Relaxed structures from a DFT study of an N vacancy near the interface of SiO2 on Si3N4

They can include metastable forms and reference structures, such as a clean host or a free molecule. Learned potentials proposed many of the starting structures, and made any amorphous part.

A periodic cell (H11N80O75Si97, charge +4, net moment 1 μB), relaxed in r2SCAN:
263
Lattice="11.3 0 0 0 11.3 0 0.0291 0.0511 25.4063" pbc="T T T"
O 8.452 8.865 0.009
O 6.297 10.112 0.075
Si 6.909 8.596 0.197
N 1.831 6.452 0.316
Si 3.219 9.646 0.268
O 10.577 10.564 0.339
O 8.997 5.902 0.375
N 10.748 7.856 0.43
Si 9.678 2.235 0.665
N 4.207 8.309 0.747
O 5.029 5.916 0.788
N 1.714 9.24 0.916
Si 1.192 1.994 1.048
O 11.125 2.922 0.971
Si 6.16 4.783 1.057
N 3.819 11.064 1.141
Si 5.58 10.924 1.213
N 8.342 3.069 1.284
Si 3.515 3.805 1.293
Si 10.037 6.602 1.385
N 6.318 1.012 1.637
O 2.616 2.496 1.661
N 5.124 3.491 1.714
N 9.32 0.846 1.844
N 6.65 7.965 1.819
Si 1.559 6.101 1.926
Si 10.675 11.098 1.888
N 11.236 5.491 1.986
Si 7.841 1.578 2.079
N 0.747 0.849 2.234
N 2.753 4.938 2.315
Si 5.021 8.293 2.278
N 7.134 5.266 2.424
Si 1.339 9.155 2.606
Si 5.569 2.16 2.714
N 5.131 10.006 2.668
Si 8.073 3.884 2.778
Si 7.435 6.906 2.922
N 9.182 7.087 2.895
N 11.034 9.761 2.903
Si 3.736 11.041 2.938
H 10.32 9.039 2.969
N 1.518 7.508 3.075
N 7.117 2.531 3.413
Si 11.018 4.587 3.422
H 3.606 6.887 3.485
N 4.347 1.24 3.635
N 2.44 10.132 3.632
N 0.924 3.402 3.738
N 9.528 3.83 3.719
N 4.425 7.452 3.661
Si 0.742 1.678 3.821
Si 2.424 4.224 3.82
H 9.765 1.837 4.053
N 10.506 1.295 4.473
Si 9.684 6.688 4.521
N 11.185 5.96 4.64
N 6.86 7.349 4.565
N 2.443 5.638 4.726
Si 1.355 6.874 4.699
N 1.987 1.117 4.939
N 3.486 3.507 4.976
Si 3.538 1.854 5.068
H 7.497 2.413 5.135
N 8.478 5.515 5.144
Si 5.282 7.179 5.12
Si 1.872 10.705 5.182
Si 9.09 3.981 5.432
Si 10.279 0.356 5.81
N 9.285 7.763 5.832
N 0.322 10.441 5.759
N 8.129 2.651 5.92
Si 3.327 4.957 5.946
Si 7.815 6.815 5.912
H 5.542 10.666 5.878
N 4.865 5.676 6.045
N 1.877 7.654 6.2
H 10.956 4.888 6.335
N 8.941 10.687 6.286
N 5.105 8.294 6.503
N 2.996 10.106 6.543
N 4.211 1.478 6.631
N 10.258 4.213 6.63
Si 3.405 8.382 6.768
Si 4.486 11.085 6.791
Si 9.291 9.067 6.861
N 10.699 0.881 7.389
N 2.302 5.105 7.375
Si 5.817 5.263 7.422
N 7.023 6.545 7.397
Si 7.485 2.468 7.474
Si 0.264 10.669 7.455
N 6.065 3.514 7.557
Si 1.831 6.729 7.723
N 7.714 9.162 7.75
N 6.79 0.82 7.817
Si 8.024 10.884 7.76
Si 4.701 2.505 7.947
Si 6.363 8.125 7.86
N 10.712 9.276 7.966
Si 10.252 3.798 8.245
N 1.591 0.238 8.274
N 3.229 7.575 8.29
N 0.594 3.134 8.373
Si 0.483 1.489 8.523
N 8.876 2.76 8.506
N 4.408 10.759 8.51
Si 2.732 10.38 8.637
Si 1.966 4.048 8.665
N 3.326 3.073 8.876
N 4.997 5.49 8.908
N 0.563 6.896 8.892
Si 5.74 0.333 9.179
N 8.834 11.24 9.241
Si 0.225 8.538 9.25
Si 4.355 6.974 9.46
N 5.639 8.14 9.47
Si 9.28 1.563 9.649
N 5.244 1.862 9.629
N 10.217 4.827 9.612
H 5.584 5.121 9.655
N 1.799 9.38 9.67
N 10.995 1.308 10.084
H 9.322 4.941 10.067
N 1.726 4.844 10.178
Si 0.232 5.732 10.209
Si 4.077 2.772 10.35
N 6.449 10.652 10.31
Si 7.998 11.219 10.731
N 10.976 8.789 10.855
Si 5.874 9.136 10.869
N 8.287 1.653 11.024
N 3.881 6.521 11.047
H 8.838 7.221 10.951
Si 1.292 9.266 11.328
Si 2.9 5.12 11.382
Si 11.3 0.712 11.598
N 3.74 3.585 11.745
Si 9.992 7.66 11.748
N 11.159 6.339 11.797
O 7.056 8.786 11.949
N 4.468 9.206 11.903
N 1.065 10.818 12.11
Si 3.788 7.673 12.337
N 2.056 8.081 12.347
N 8.639 10.858 12.298
Si 8.805 1.295 12.605
N 10.49 1.631 12.757
O 2.192 5.48 12.79
Si 1.123 6.704 12.919
O 5.641 4.744 12.986
Si 7.401 9.963 13.071
N 6.055 11.102 13.063
N 9.594 8.261 13.298
Si 4.592 10.261 13.336
Si 4.528 3.621 13.398
O 3.249 11.181 13.463
H 10.246 8.975 13.61
O 5.234 2.223 13.671
N 4.657 7.07 13.748
O 7.838 1.772 13.792
Si 1.699 10.819 13.77
Si 6.04 6.006 13.946
O 7.477 6.791 13.865
Si 6.353 1.156 14.077
Si 0.015 1.96 14.223
O 1.153 3.094 14.15
O 0.801 0.58 14.531
O 0.758 6.977 14.468
Si 8.421 7.969 14.539
O 3.515 3.855 14.648
O 1.472 9.475 14.589
N 7.527 9.451 14.698
N 4.795 9.558 14.904
O 10.222 2.307 15.312
O 6.213 5.207 15.344
Si 4.467 7.925 15.254
Si 2.167 3.312 15.439
Si 1.467 8.09 15.443
O 6.276 0.512 15.557
Si 6.224 10.165 15.711
O 2.977 7.644 15.771
O 9.159 7.763 15.942
O 2.367 1.859 16.182
O 5.573 7.419 16.336
O 1.432 4.346 16.47
Si 6.302 6.006 16.756
Si 10.209 2.01 16.909
O 10.441 5.757 16.856
O 0.763 8.306 16.856
O 0.07 0.953 17.244
O 8.72 1.518 17.19
Si 9.29 6.814 17.259
O 6.098 9.915 17.301
Si 1.675 0.9 17.372
O 7.785 6.191 17.364
Si 0.155 4.663 17.479
O 1.969 10.582 17.456
O 10.56 3.345 17.712
O 5.434 5.136 17.75
Si 1.202 9.279 18.107
O 4.665 2.776 18.33
Si 7.926 1.777 18.571
O 7.249 3.248 18.567
O 6.789 0.687 18.725
O 2.248 1.605 18.705
Si 5.771 3.897 18.725
O 9.683 7.55 18.653
O 11.092 9.753 18.747
Si 5.789 10.752 18.677
O 4.332 0.142 18.786
O 0.596 5.164 18.93
Si 3.814 1.645 19.122
O 2.074 8.391 19.174
Si 9.977 8.885 19.548
O 9.009 1.502 19.728
O 8.553 9.608 19.772
O 6.012 9.826 19.989
O 5.702 4.59 20.174
O 3.838 6.573 20.21
Si 0.743 4.994 20.533
Si 2.505 7.479 20.473
O 3.93 2.128 20.655
O 1.832 3.813 20.738
Si 7.373 9.847 20.874
O 1.329 6.456 20.978
Si 4.828 5.604 21.076
O 10.61 8.767 21.052
Si 8.942 1 21.263
O 10.662 4.553 21.323
Si 3.137 3.245 21.505
O 7.651 11.323 21.532
O 10.226 0.085 21.624
O 2.891 8.491 21.701
O 3.976 4.553 21.985
O 5.815 6.509 21.966
O 7.321 8.692 22.017
O 8.941 2.418 22.057
Si 10.834 9.983 22.127
O 1.111 10.297 22.38
Si 10.055 3.531 22.463
O 2.682 2.433 22.809
Si 6.861 7.364 22.828
Si 2.191 9.238 22.931
O 11.284 2.624 22.989
O 8.134 6.447 23.259
O 10.137 9.462 23.498
Si 1.409 2.881 23.653
O 9.391 4.289 23.751
O 1.442 4.565 23.764
O 1.31 8.173 23.798
O 3.696 6.506 23.961
O 3.227 9.859 24.056
Si 8.366 5.335 24.421
N 6.164 7.739 24.37
Si 2.555 5.463 24.534
H 9.595 1.77 24.715
O 1.521 1.828 24.902
O 6.949 4.736 25.01
Si 4.745 7.104 25.059
Si 9.996 9.266 25.076
O 3.399 4.22 25.161
Si 1.096 7.967 25.371

A periodic cell (H11N80O75Si97, charge +2, net moment 1 μB), relaxed in r2SCAN:
263
Lattice="11.3 0 0 0 11.3 0 0.0291 0.0511 25.4063" pbc="T T T"
O 6.312 10.127 0.143
Si 6.895 8.611 0.231
N 1.828 6.469 0.335
Si 3.234 9.725 0.316
O 10.55 10.563 0.344
O 9.011 5.896 0.375
N 10.747 7.858 0.437
Si 9.669 2.223 0.686
O 5.011 5.917 0.792
N 4.211 8.355 0.807
N 1.707 9.26 0.92
O 11.116 2.916 0.972
Si 1.191 1.991 1.058
Si 6.144 4.792 1.071
N 3.789 11.13 1.127
N 8.331 3.063 1.278
Si 3.508 3.815 1.305
Si 5.53 10.891 1.295
Si 10.041 6.601 1.397
N 6.295 1.013 1.627
O 2.59 2.526 1.675
N 5.114 3.498 1.718
N 6.655 7.947 1.823
N 9.306 0.845 1.854
Si 1.56 6.114 1.946
Si 10.662 11.098 1.898
N 11.24 5.489 1.989
Si 7.809 1.566 2.073
N 0.73 0.851 2.236
N 2.756 4.953 2.329
N 7.135 5.261 2.425
Si 5.056 8.39 2.355
Si 1.345 9.17 2.613
Si 5.549 2.145 2.713
Si 8.064 3.871 2.776
N 5.231 10.023 2.82
Si 7.429 6.904 2.926
N 9.183 7.078 2.902
N 11.026 9.76 2.905
Si 3.787 10.987 2.911
H 10.318 9.035 2.974
N 1.505 7.516 3.081
N 7.106 2.531 3.41
Si 11.017 4.583 3.426
H 3.678 6.818 3.44
N 4.332 1.244 3.635
N 2.44 10.132 3.627
N 0.922 3.401 3.743
N 9.525 3.825 3.713
N 4.425 7.454 3.675
Si 0.75 1.674 3.828
Si 2.423 4.222 3.83
H 9.762 1.817 4.037
N 10.507 1.295 4.474
Si 9.686 6.679 4.527
N 11.189 5.956 4.642
N 6.865 7.335 4.573
N 2.442 5.636 4.736
Si 1.362 6.876 4.703
N 1.985 1.121 4.952
N 3.481 3.505 4.983
Si 3.553 1.848 5.077
H 7.484 2.409 5.134
N 8.484 5.506 5.149
Si 5.282 7.174 5.122
Si 1.884 10.706 5.17
Si 9.085 3.966 5.427
N 0.327 10.435 5.75
Si 10.285 0.348 5.806
N 9.288 7.753 5.838
N 8.117 2.645 5.919
Si 7.815 6.803 5.917
H 5.539 10.663 5.87
Si 3.332 4.951 5.953
N 4.871 5.671 6.041
N 1.878 7.657 6.203
H 10.962 4.863 6.325
N 8.947 10.68 6.283
N 5.111 8.287 6.508
N 3.002 10.11 6.531
N 10.258 4.194 6.62
N 4.222 1.492 6.651
Si 3.409 8.393 6.764
Si 4.493 11.1 6.785
Si 9.294 9.061 6.86
N 10.705 0.877 7.384
N 2.297 5.103 7.376
Si 5.817 5.251 7.424
N 7.024 6.538 7.401
Si 0.275 10.666 7.443
Si 7.466 2.463 7.475
N 6.064 3.514 7.571
Si 1.842 6.727 7.722
N 7.719 9.155 7.749
N 6.8 0.81 7.819
Si 8.022 10.88 7.753
Si 6.363 8.12 7.851
Si 4.681 2.525 8.028
N 10.72 9.276 7.963
Si 10.247 3.792 8.239
N 1.595 0.23 8.259
N 3.23 7.587 8.291
N 0.579 3.139 8.375
Si 0.5 1.492 8.506
N 8.875 2.752 8.5
N 4.423 10.722 8.498
Si 2.747 10.388 8.639
Si 1.974 4.034 8.667
N 3.284 3.036 8.897
N 4.961 5.485 8.877
N 0.57 6.901 8.892
Si 5.724 0.345 9.178
Si 0.235 8.54 9.244
N 8.847 11.224 9.233
Si 4.357 6.963 9.451
N 5.645 8.128 9.466
Si 9.291 1.55 9.627
N 5.198 1.851 9.621
N 10.211 4.836 9.598
H 5.378 4.95 9.633
N 1.801 9.389 9.674
H 9.307 4.995 10.021
N 11.005 1.302 10.068
N 1.72 4.841 10.175
Si 0.24 5.727 10.197
N 6.452 10.647 10.302
Si 3.768 2.383 10.448
Si 8.001 11.212 10.713
N 10.982 8.784 10.853
Si 5.876 9.132 10.851
N 8.304 1.641 11.011
N 3.884 6.512 11.037
H 8.842 7.216 10.951
Si 1.297 9.264 11.323
Si 2.931 5.069 11.361
Si 0.041 0.732 11.577
N 3.748 3.573 11.717
Si 10.003 7.652 11.739
N 11.164 6.332 11.793
O 7.05 8.776 11.947
N 4.472 9.194 11.9
N 1.054 10.805 12.12
Si 3.79 7.655 12.32
N 8.637 10.846 12.288
N 2.062 8.084 12.351
Si 8.815 1.279 12.584
N 10.503 1.621 12.747
O 2.213 5.481 12.769
Si 1.14 6.691 12.901
O 5.658 4.729 12.99
Si 7.395 9.962 13.054
N 6.05 11.096 13.058
Si 4.506 3.604 13.318
N 9.603 8.249 13.295
Si 4.59 10.252 13.32
O 3.246 11.161 13.478
H 10.24 8.983 13.59
O 5.232 2.222 13.669
N 4.666 7.062 13.747
O 7.847 1.759 13.774
Si 1.693 10.81 13.763
Si 6.042 5.987 13.939
O 7.481 6.783 13.872
Si 6.352 1.16 14.054
O 1.144 3.1 14.149
Si 0.021 1.954 14.209
O 0.815 0.583 14.537
O 0.775 6.961 14.461
Si 8.423 7.969 14.525
O 3.526 3.846 14.623
O 1.452 9.475 14.598
N 7.533 9.452 14.687
N 4.802 9.555 14.898
Si 4.477 7.922 15.242
O 10.224 2.295 15.3
Si 2.184 3.322 15.412
O 6.225 5.211 15.353
Si 1.473 8.081 15.43
O 6.285 0.517 15.541
Si 6.229 10.171 15.691
O 2.986 7.651 15.768
O 9.159 7.773 15.939
O 2.372 1.873 16.178
O 5.573 7.424 16.344
O 1.449 4.357 16.456
O 10.451 5.769 16.845
Si 6.31 6.015 16.754
Si 10.218 2.019 16.897
O 0.778 8.299 16.855
O 0.076 0.964 17.249
O 8.727 1.54 17.192
Si 9.299 6.825 17.251
O 6.109 9.931 17.29
Si 1.684 0.911 17.361
O 7.795 6.2 17.368
Si 0.172 4.675 17.459
O 1.972 10.59 17.452
O 10.571 3.36 17.689
O 5.453 5.148 17.762
Si 1.209 9.282 18.099
O 4.682 2.789 18.343
Si 7.941 1.787 18.577
O 7.263 3.259 18.594
O 6.802 0.699 18.721
O 2.26 1.611 18.698
Si 5.785 3.914 18.742
O 9.695 7.554 18.65
O 11.096 9.755 18.737
Si 5.804 10.762 18.667
O 4.347 0.156 18.785
O 0.603 5.171 18.916
Si 3.823 1.657 19.126
O 2.081 8.407 19.177
Si 9.988 8.887 19.552
O 9.029 1.495 19.725
O 8.56 9.602 19.78
O 6.024 9.837 19.979
O 5.709 4.61 20.187
O 3.835 6.585 20.212
Si 0.743 5.003 20.522
Si 2.505 7.494 20.483
O 3.925 2.139 20.659
O 1.838 3.828 20.72
Si 7.378 9.848 20.881
O 1.322 6.467 20.964
Si 4.827 5.624 21.089
O 10.627 8.772 21.051
Si 8.961 1 21.265
O 10.659 4.561 21.303
Si 3.132 3.26 21.509
O 7.662 11.33 21.524
O 10.241 0.082 21.623
O 2.886 8.494 21.714
O 8.954 2.423 22.044
O 3.973 4.567 21.984
O 5.806 6.535 21.973
O 7.307 8.703 22.025
Si 10.85 9.98 22.143
O 1.125 10.295 22.388
Si 10.053 3.549 22.462
O 2.669 2.453 22.807
Si 6.836 7.388 22.868
O 11.29 2.659 22.987
Si 2.201 9.236 22.966
O 8.114 6.467 23.274
O 10.141 9.465 23.501
Si 1.41 2.915 23.671
O 9.368 4.312 23.725
O 1.448 4.6 23.756
O 1.297 8.172 23.807
O 3.693 6.539 23.991
O 3.233 9.847 24.078
Si 8.352 5.349 24.434
N 6.137 7.769 24.39
Si 2.555 5.491 24.557
H 9.596 1.77 24.727
O 1.514 1.854 24.903
O 6.939 4.75 25.017
Si 4.722 7.154 25.118
Si 9.985 9.258 25.086
O 3.378 4.227 25.169
Si 1.104 7.992 25.393
O 8.469 8.884 25.373

A periodic cell (H11N80O75Si97, charge +3), relaxed in r2SCAN:
263
Lattice="11.3 0 0 0 11.3 0 0.0291 0.0511 25.4063" pbc="T T T"
O 6.309 10.12 0.139
Si 6.894 8.604 0.226
N 1.828 6.466 0.328
Si 3.231 9.72 0.309
O 10.549 10.558 0.342
O 9.005 5.89 0.376
N 10.747 7.855 0.435
Si 9.67 2.22 0.68
O 5.006 5.914 0.793
N 4.208 8.35 0.803
N 1.706 9.256 0.918
O 11.114 2.914 0.978
Si 1.19 1.989 1.053
Si 6.14 4.79 1.065
N 3.785 11.124 1.125
N 8.327 3.054 1.271
Si 3.507 3.813 1.297
Si 5.527 10.884 1.288
Si 10.039 6.597 1.388
N 6.294 1.005 1.624
O 2.586 2.527 1.678
N 5.112 3.494 1.716
N 6.653 7.942 1.823
N 9.309 0.842 1.859
Si 1.56 6.111 1.935
Si 10.662 11.091 1.892
N 11.241 5.488 1.984
Si 7.809 1.557 2.065
N 0.73 0.847 2.235
N 2.758 4.953 2.326
Si 5.053 8.384 2.347
N 7.13 5.255 2.425
Si 1.341 9.163 2.607
Si 5.55 2.141 2.701
Si 8.061 3.864 2.765
N 5.227 10.016 2.819
Si 7.429 6.896 2.917
N 9.182 7.069 2.902
N 11.026 9.758 2.909
Si 3.784 10.976 2.901
H 10.318 9.031 2.968
N 1.505 7.511 3.078
N 7.105 2.523 3.408
Si 11.016 4.578 3.412
H 3.681 6.808 3.436
N 4.327 1.237 3.623
N 2.439 10.123 3.634
N 0.921 3.398 3.744
N 9.524 3.824 3.702
N 4.422 7.45 3.676
Si 0.741 1.673 3.817
Si 2.421 4.22 3.82
H 9.742 1.742 3.987
N 10.502 1.296 4.476
Si 9.686 6.67 4.522
N 11.189 5.949 4.642
N 6.868 7.319 4.576
N 2.439 5.63 4.734
Si 1.357 6.871 4.692
N 1.973 1.117 4.952
Si 3.538 1.84 5.042
N 3.48 3.499 4.981
H 7.494 2.4 5.111
Si 5.285 7.172 5.115
N 8.494 5.493 5.166
Si 1.872 10.701 5.162
Si 9.098 3.951 5.411
Si 10.281 0.345 5.802
N 9.287 7.747 5.838
N 0.323 10.431 5.759
N 8.123 2.632 5.906
Si 3.329 4.946 5.943
Si 7.819 6.792 5.917
H 5.543 10.649 5.865
N 4.862 5.671 6.055
N 1.879 7.648 6.202
H 10.982 4.833 6.299
N 8.944 10.677 6.282
N 5.112 8.285 6.51
N 4.209 1.469 6.623
N 10.282 4.161 6.603
N 2.993 10.097 6.562
Si 3.411 8.371 6.76
Si 4.493 11.078 6.777
Si 9.291 9.056 6.855
N 10.695 0.875 7.386
N 2.303 5.1 7.378
Si 5.818 5.255 7.422
N 7.027 6.533 7.407
Si 0.265 10.664 7.448
Si 7.482 2.46 7.457
N 6.064 3.505 7.555
Si 1.835 6.724 7.716
N 6.793 0.813 7.814
N 7.717 9.155 7.753
Si 8.025 10.876 7.75
Si 4.697 2.495 7.931
Si 6.365 8.117 7.851
N 10.71 9.274 7.966
Si 10.256 3.788 8.225
N 1.589 0.234 8.275
N 3.233 7.567 8.29
N 0.596 3.127 8.381
Si 0.483 1.482 8.513
N 8.873 2.759 8.497
N 4.415 10.755 8.504
Si 2.738 10.372 8.598
Si 1.968 4.042 8.66
N 3.327 3.066 8.871
N 5.003 5.479 8.916
N 0.569 6.895 8.891
Si 5.74 0.329 9.17
Si 0.232 8.537 9.24
N 8.834 11.237 9.236
Si 4.358 6.967 9.454
N 5.642 8.132 9.47
Si 9.278 1.561 9.634
N 5.249 1.858 9.627
N 10.218 4.824 9.592
H 5.602 5.123 9.66
N 1.804 9.379 9.656
H 9.311 4.981 10.01
N 10.992 1.305 10.078
N 1.724 4.837 10.177
Si 0.232 5.729 10.196
Si 4.085 2.772 10.339
N 6.448 10.652 10.31
Si 7.998 11.218 10.721
N 10.984 8.789 10.85
H 8.842 7.226 10.941
Si 5.875 9.134 10.859
N 8.289 1.652 11.016
N 3.881 6.518 11.045
Si 1.301 9.268 11.31
Si 2.899 5.119 11.375
Si 11.3 0.71 11.587
N 3.743 3.585 11.738
Si 9.998 7.662 11.737
N 11.16 6.337 11.789
O 7.052 8.783 11.949
N 4.47 9.204 11.901
N 1.067 10.818 12.103
Si 3.788 7.672 12.329
N 2.058 8.084 12.342
N 8.637 10.857 12.292
Si 8.805 1.292 12.594
N 10.491 1.625 12.753
O 2.194 5.481 12.786
Si 1.124 6.706 12.909
O 5.646 4.745 12.984
Si 7.398 9.965 13.064
N 6.053 11.103 13.06
N 9.598 8.259 13.291
Si 4.593 10.26 13.329
Si 4.527 3.622 13.386
O 3.251 11.18 13.46
H 10.246 8.979 13.597
O 5.236 2.227 13.67
N 4.66 7.07 13.746
O 7.84 1.77 13.784
Si 1.699 10.818 13.759
Si 6.042 6.007 13.942
O 7.48 6.792 13.865
Si 6.355 1.157 14.07
O 1.151 3.094 14.145
Si 0.016 1.957 14.216
O 0.806 0.58 14.527
O 0.761 6.979 14.461
Si 8.425 7.973 14.532
O 3.515 3.854 14.639
O 1.473 9.477 14.585
N 7.528 9.454 14.692
N 4.796 9.559 14.9
Si 4.469 7.926 15.249
O 10.224 2.305 15.306
O 6.215 5.209 15.342
Si 2.167 3.315 15.432
Si 1.469 8.092 15.437
O 6.278 0.515 15.551
Si 6.224 10.168 15.707
O 2.979 7.645 15.766
O 9.164 7.771 15.937
O 2.366 1.864 16.178
O 5.574 7.42 16.334
O 1.435 4.353 16.462
O 10.446 5.766 16.846
Si 6.306 6.008 16.753
Si 10.21 2.018 16.905
O 0.768 8.311 16.852
O 0.07 0.961 17.244
O 8.718 1.537 17.187
Si 9.297 6.823 17.255
O 6.095 9.921 17.298
Si 1.676 0.906 17.372
O 7.791 6.197 17.355
Si 0.16 4.673 17.474
O 1.966 10.588 17.455
O 10.563 3.356 17.701
O 5.444 5.138 17.75
Si 1.2 9.283 18.109
O 4.671 2.784 18.335
Si 7.932 1.782 18.576
O 7.253 3.254 18.586
O 9.688 7.554 18.649
O 6.793 0.693 18.712
O 2.252 1.614 18.701
Si 5.775 3.907 18.739
O 11.086 9.756 18.739
Si 5.792 10.759 18.678
O 4.336 0.153 18.788
O 0.596 5.174 18.923
Si 3.817 1.656 19.129
O 2.072 8.401 19.176
Si 9.979 8.887 19.556
O 9.021 1.492 19.721
O 8.55 9.598 19.779
O 6.015 9.834 19.987
O 5.7 4.61 20.179
O 3.831 6.583 20.209
Si 0.74 5.003 20.531
Si 2.501 7.492 20.484
O 3.927 2.141 20.658
O 1.836 3.827 20.721
Si 7.372 9.847 20.886
O 1.32 6.467 20.971
Si 4.824 5.623 21.087
O 10.621 8.771 21.051
Si 8.954 0.999 21.263
O 10.657 4.559 21.309
Si 3.131 3.26 21.51
O 7.656 11.33 21.524
O 10.234 0.08 21.618
O 2.884 8.497 21.71
O 8.949 2.422 22.041
O 3.972 4.566 21.985
O 5.806 6.531 21.969
O 7.306 8.701 22.029
Si 10.845 9.981 22.14
O 1.12 10.297 22.386
Si 10.05 3.544 22.463
O 2.668 2.449 22.805
Si 6.836 7.383 22.863
O 11.284 2.65 22.988
Si 2.197 9.238 22.96
O 8.114 6.461 23.272
O 10.135 9.464 23.498
Si 1.406 2.909 23.665
O 9.367 4.302 23.732
O 1.444 4.594 23.752
O 1.295 8.173 23.802
O 3.692 6.535 23.985
O 3.23 9.845 24.074
Si 8.35 5.344 24.431
N 6.137 7.76 24.39
Si 2.554 5.486 24.546
H 9.601 1.756 24.726
O 1.513 1.851 24.901
O 6.936 4.746 25.016
Si 4.72 7.148 25.112
Si 9.983 9.254 25.08
O 3.376 4.224 25.163
Si 1.102 7.988 25.385
O 8.469 8.881 25.382
